Relaxed structures from a DFT study of these cases:
- pseudomorphic Ta on Ti(0001)
- Ta (Im-3m)

They can include metastable forms and reference structures, such as a clean host or a free molecule. Learned potentials proposed many of the starting structures, and made any amorphous part.

Whole layers (TaTi8, net moment 1 μB), relaxed in r2SCAN+rVV10 with the first 2 atoms held:
9
Lattice="2.928 0 0 1.464 2.5357 0 0 0 38.2" pbc="T T F"
Ti 0 0 2
Ti 2.928 1.691 4.313
Ti 0 0 6.684
Ti 2.928 1.69 8.983
Ti 1.464 2.535 11.307
Ti 2.928 1.69 13.611
Ti 1.464 2.535 15.934
Ti 2.928 1.69 18.276
Ta 1.464 2.534 20.57

Whole layers (TaTi8, net moment 1.9 μB), relaxed in r2SCAN+rVV10 with the first 2 atoms held:
9
Lattice="2.928 0 0 1.464 2.5357 0 0 0 38.2" pbc="T T F"
Ti 0 0 2
Ti 2.928 1.691 4.313
Ti 1.464 2.535 6.682
Ti 2.928 1.69 8.983
Ti 1.464 2.535 11.306
Ti 2.928 1.689 13.602
Ti 1.464 2.534 15.949
Ti 2.928 1.688 18.28
Ta 1.464 0.843 20.608

Whole layers (TaTi8, net moment 1.3 μB), relaxed in r2SCAN+rVV10 with the first 2 atoms held:
9
Lattice="2.928 0 0 1.464 2.5357 0 0 0 38.2" pbc="T T F"
Ti 0 0 2
Ti 2.928 1.691 4.313
Ti 0.002 0.001 6.682
Ti 2.932 1.693 8.985
Ti 0.004 0.003 11.301
Ti 2.93 1.692 13.616
Ti 0.014 0.008 15.924
Ti 2.931 1.692 18.266
Ta 0.716 0.413 20.573

Whole layers (TaTi8, net moment 0.7 μB), relaxed in PBEsol with the first 2 atoms held:
9
Lattice="2.9011 0 0 1.4506 2.5124 0 0 0 37.8489" pbc="T T F"
Ti 0 0 1.982
Ti 2.901 1.675 4.273
Ti 0.001 0.001 6.596
Ti 2.903 1.676 8.888
Ti 0.002 0.001 11.183
Ti 2.899 1.674 13.48
Ti 0.016 0.009 15.768
Ti 2.893 1.67 18.096
Ta 0.7 0.404 20.387

Whole layers (TaTi8, net moment 0.6 μB), relaxed in rev-vdW-DF2 with the first 2 atoms held:
9
Lattice="2.9159 0 0 1.458 2.5253 0 0 0 38.0422" pbc="T T F"
Ti 0 0 1.992
Ti 2.916 1.683 4.295
Ti 0.001 0.001 6.631
Ti 2.918 1.685 8.937
Ti 0.002 0.001 11.243
Ti 2.915 1.683 13.552
Ti 0.018 0.01 15.855
Ti 2.915 1.683 18.191
Ta 0.715 0.413 20.499

Whole layers (TaTi8, net moment 1.1 μB), relaxed in RPBE with the first 2 atoms held:
9
Lattice="2.9669 0 0 1.4835 2.5694 0 0 0 38.7077" pbc="T T F"
Ti 0 0 2.027
Ti 2.967 1.713 4.37
Ti 0.001 0 6.752
Ti 2.968 1.714 9.094
Ti 0.001 0 11.443
Ti 2.965 1.712 13.794
Ti 0.008 0.004 16.135
Ti 2.962 1.71 18.522
Ta 0.712 0.411 20.85

Whole layers (Ta2Ti8, net moment 1.3 μB), relaxed in r2SCAN+rVV10 with the first 2 atoms held:
10
Lattice="2.928 0 0 1.464 2.5357 0 0 0 38.2" pbc="T T F"
Ti 0 0 2
Ti 2.928 1.691 4.313
Ti 2.928 0.001 6.68
Ti 2.928 1.692 8.982
Ti 2.928 0.002 11.303
Ti 2.928 1.692 13.606
Ti 2.928 0.002 15.937
Ti 2.928 1.693 18.254
Ta 2.928 0.002 20.618
Ta 1.464 0.847 23.091

Whole layers (Ta2Ti8, net moment 1.3 μB), relaxed in r2SCAN+rVV10 with the first 2 atoms held:
10
Lattice="2.928 0 0 1.464 2.5357 0 0 0 38.2" pbc="T T F"
Ti 0 0 2
Ti 2.928 1.691 4.313
Ti 1.464 2.535 6.681
Ti 2.928 1.689 8.986
Ti 1.464 2.535 11.3
Ti 2.928 1.69 13.613
Ti 1.464 2.531 15.934
Ti 2.928 1.708 18.241
Ta 1.464 1.782 20.641
Ta 2.928 0.554 23.09

Whole layers (Ta2Ti8, net moment 1.3 μB), relaxed in r2SCAN+rVV10 with the first 2 atoms held:
10
Lattice="2.928 0 0 1.464 2.5357 0 0 0 38.2" pbc="T T F"
Ti 0 0 2
Ti 2.928 1.691 4.313
Ti 0 0 6.68
Ti 2.928 1.691 8.986
Ti 2.926 0 11.298
Ti 2.926 1.69 13.613
Ti 0.004 0.004 15.932
Ti 2.913 1.683 18.236
Ta 0.519 0.3 20.636
Ta 2.709 1.565 22.988

Whole layers (Ta2Ti8, net moment 0.7 μB), relaxed in PBEsol with the first 2 atoms held:
10
Lattice="2.9011 0 0 1.4506 2.5124 0 0 0 37.8489" pbc="T T F"
Ti 0 0 1.982
Ti 2.901 1.675 4.273
Ti 0.001 0 6.595
Ti 2.904 1.676 8.89
Ti 0.002 0 11.181
Ti 2.905 1.676 13.479
Ti 0.018 0.009 15.772
Ti 2.896 1.67 18.07
Ta 0.635 0.366 20.45
Ta 2.812 1.624 22.8

Whole layers (Ta2Ti8, net moment 0.6 μB), relaxed in rev-vdW-DF2 with the first 2 atoms held:
10
Lattice="2.9159 0 0 1.458 2.5253 0 0 0 38.0422" pbc="T T F"
Ti 0 0 1.992
Ti 2.916 1.683 4.295
Ti 4.373 2.525 6.631
Ti 2.916 1.683 8.939
Ti 4.372 2.524 11.241
Ti 2.915 1.683 13.553
Ti 0.01 0.006 15.858
Ti 2.904 1.677 18.168
Ta 0.627 0.362 20.564
Ta 2.816 1.626 22.931

Whole layers (Ta2Ti8, net moment 1.1 μB), relaxed in RPBE with the first 2 atoms held:
10
Lattice="2.9669 0 0 1.4835 2.5694 0 0 0 38.7077" pbc="T T F"
Ti 0 0 2.027
Ti 2.967 1.713 4.37
Ti 0 0 6.75
Ti 2.967 1.713 9.096
Ti 4.449 2.569 11.441
Ti 2.966 1.712 13.792
Ti 0.003 0.002 16.144
Ti 2.949 1.703 18.487
Ta 0.536 0.309 20.924
Ta 2.757 1.592 23.298

Whole layers (Ta3Ti8, net moment 1.3 μB), relaxed in r2SCAN+rVV10 with the first 2 atoms held:
11
Lattice="2.928 0 0 1.464 2.5357 0 0 0 38.2" pbc="T T F"
Ti 0 0 2
Ti 2.928 1.691 4.313
Ti 0.001 0.001 6.681
Ti 2.929 1.692 8.986
Ti 0.002 0.002 11.303
Ti 2.931 1.694 13.607
Ti 2.926 0.001 15.944
Ti 2.92 1.688 18.234
Ta 0.045 0.03 20.649
Ta 2.216 1.284 23.072
Ta 0.015 0.013 25.432

Whole layers (Ta3Ti8, net moment 0.7 μB), relaxed in PBEsol with the first 2 atoms held:
11
Lattice="2.9011 0 0 1.4506 2.5124 0 0 0 37.8489" pbc="T T F"
Ti 0 0 1.982
Ti 2.901 1.675 4.273
Ti 0.001 0.001 6.595
Ti 2.902 1.675 8.89
Ti 0.001 0.001 11.181
Ti 2.904 1.677 13.477
Ti 0.004 0.002 15.776
Ti 2.897 1.673 18.065
Ta 0.624 0.36 20.459
Ta 2.802 1.617 22.876
Ta 0.625 0.36 25.24

Whole layers (Ta3Ti8, net moment 0.6 μB), relaxed in rev-vdW-DF2 with the first 2 atoms held:
11
Lattice="2.9159 0 0 1.458 2.5253 0 0 0 38.0422" pbc="T T F"
Ti 0 0 1.992
Ti 2.916 1.683 4.295
Ti 0.001 0.001 6.63
Ti 2.918 1.685 8.938
Ti 0.002 0.001 11.241
Ti 2.921 1.686 13.55
Ti 0.005 0.003 15.862
Ti 2.917 1.684 18.162
Ta 0.632 0.365 20.573
Ta 2.822 1.629 23.008
Ta 0.634 0.366 25.388

Whole layers (Ta3Ti8, net moment 1.1 μB), relaxed in RPBE with the first 2 atoms held:
11
Lattice="2.9669 0 0 1.4835 2.5694 0 0 0 38.7077" pbc="T T F"
Ti 0 0 2.027
Ti 2.967 1.713 4.37
Ti 0.001 0 6.751
Ti 2.968 1.714 9.094
Ti 0.001 0.001 11.444
Ti 2.969 1.714 13.785
Ti 4.447 2.568 16.154
Ti 2.96 1.709 18.482
Ta 0.054 0.032 20.931
Ta 2.257 1.303 23.387
Ta 0.026 0.016 25.771

Whole layers (Ta3Ti8, net moment 1.3 μB), relaxed in r2SCAN+rVV10 with the first 2 atoms held:
11
Lattice="2.928 0 0 1.464 2.5357 0 0 0 38.2" pbc="T T F"
Ti 0 0 2
Ti 2.928 1.691 4.313
Ti 0.001 0.001 6.68
Ti 2.93 1.692 8.986
Ti 0.003 0.001 11.3
Ti 2.932 1.692 13.61
Ti 0.004 0.002 15.935
Ti 2.922 1.687 18.235
Ta 0.528 0.304 20.645
Ta 2.713 1.566 23.068
Ta 0.514 0.296 25.433

Whole layers (TaTi8, net moment 0.3 μB), relaxed in r2SCAN+rVV10 with the first 2 atoms held:
9
Lattice="2.928 0 0 1.464 2.5357 0 0 0 38.2" pbc="T T F"
Ti 0 0 2
Ti 2.928 1.691 4.313
Ti 1.464 2.533 6.679
Ti 2.928 1.686 8.988
Ti 1.464 2.529 11.294
Ti 2.928 1.682 13.621
Ti 1.464 2.526 15.941
Ta 2.928 1.68 18.34
Ti 1.464 2.525 20.686

Whole layers (TaTi8, net moment 2.9 μB), relaxed in r2SCAN+rVV10 with the first 2 atoms held:
9
Lattice="2.928 0 0 1.464 2.5357 0 0 0 38.2" pbc="T T F"
Ti 0 0 2
Ti 2.928 1.691 4.313
Ti 1.464 2.535 6.679
Ti 2.928 1.691 8.99
Ti 2.928 0.002 11.294
Ti 2.928 1.694 13.622
Ti 2.928 0.004 15.94
Ta 2.928 1.695 18.319
Ti 1.464 0.851 20.638

Whole layers (TaTi8, net moment 3 μB), relaxed in r2SCAN+rVV10 with the first 2 atoms held:
9
Lattice="2.928 0 0 1.464 2.5357 0 0 0 38.2" pbc="T T F"
Ti 0 0 2
Ti 2.928 1.691 4.313
Ti 0 0 6.682
Ti 2.928 1.687 8.988
Ti 1.464 2.532 11.297
Ti 2.928 1.685 13.625
Ti 2.927 0.003 15.927
Ta 2.928 2.39 18.329
Ti 1.463 2.418 20.61

Whole layers (TaTi8, net moment 1.6 μB), relaxed in PBEsol with the first 2 atoms held:
9
Lattice="2.9011 0 0 1.4506 2.5124 0 0 0 37.8489" pbc="T T F"
Ti 0 0 1.982
Ti 2.901 1.675 4.273
Ti 2.901 0.001 6.597
Ti 2.901 1.674 8.889
Ti 2.901 0.001 11.181
Ti 2.901 1.684 13.483
Ti 2.901 0.004 15.776
Ta 2.901 2.421 18.153
Ti 1.451 2.441 20.43

Whole layers (TaTi8, net moment 1.5 μB), relaxed in rev-vdW-DF2 with the first 2 atoms held:
9
Lattice="2.9159 0 0 1.458 2.5253 0 0 0 38.0422" pbc="T T F"
Ti 0 0 1.992
Ti 2.916 1.683 4.295
Ti 0 0 6.633
Ti 2.916 1.681 8.938
Ti 1.458 2.522 11.242
Ti 2.916 1.685 13.558
Ti 1.458 2.521 15.86
Ta 2.916 2.413 18.255
Ti 1.458 2.429 20.551

Whole layers (TaTi8, net moment 2.4 μB), relaxed in RPBE with the first 2 atoms held:
9
Lattice="2.9669 0 0 1.4835 2.5694 0 0 0 38.7077" pbc="T T F"
Ti 0 0 2.027
Ti 2.967 1.713 4.37
Ti 2.967 0.001 6.751
Ti 2.967 1.712 9.095
Ti 1.483 2.568 11.437
Ti 2.967 1.71 13.798
Ti 1.483 2.568 16.138
Ta 2.967 2.44 18.569
Ti 1.483 2.448 20.882
